Relaxed crystal structures

InPS4 (C2/m), relaxed in r2SCAN+rVV10:
{"group": "C2/m", "cell": {"a": 11.18, "b": 8.024, "c": 6.104, "beta": 93.38}, "sites": [["In", "4g", 0, 0.2538, 0], ["P", "4i", 0.2996, 0, 0.171], ["S", "4i", 0.1145, 0, 0.2101], ["S", "4i", 0.1488, 0.5, 0.1489], ["S", "8j", 0.3634, 0.2129, 0.3162]]}

YPS4 (C2/m), relaxed in r2SCAN+rVV10:
{"group": "C2/m", "cell": {"a": 11.349, "b": 8.407, "c": 6.253, "beta": 93.81}, "sites": [["Y", "4g", 0, 0.2551, 0], ["P", "4i", 0.3015, 0, 0.1877], ["S", "4i", 0.1167, 0, 0.2064], ["S", "4i", 0.1536, 0.5, 0.1283], ["S", "8j", 0.3643, 0.2001, 0.3312]]}

LuPS4 (P-1), relaxed in r2SCAN+rVV10:
{"group": "P-1", "cell": {"a": 6.314, "b": 6.495, "c": 6.779, "alpha": 93.74, "beta": 92.07, "gamma": 83}, "sites": [["Lu", "2i", 0.7069, 0.2049, 0.9358], ["P", "2i", 0.8059, 0.7612, 0.1988], ["S", "2i", 0.8893, 0.7748, 0.9085], ["S", "2i", 0.5901, 0.0207, 0.2591], ["S", "2i", 0.0676, 0.7405, 0.3752], ["S", "2i", 0.6172, 0.5285, 0.2282]]}

ZrSiS4 (P-1), relaxed in r2SCAN+rVV10:
{"group": "P-1", "cell": {"a": 6.305, "b": 6.51, "c": 6.7, "alpha": 95.66, "beta": 90.6, "gamma": 79.17}, "sites": [["Zr", "2i", 0.7015, 0.1949, 0.9314], ["Si", "2i", 0.8188, 0.7675, 0.1847], ["S", "2i", 0.9212, 0.7906, 0.887], ["S", "2i", 0.5701, 0.0362, 0.2537], ["S", "2i", 0.0938, 0.7342, 0.363], ["S", "2i", 0.6222, 0.537, 0.2019]]}
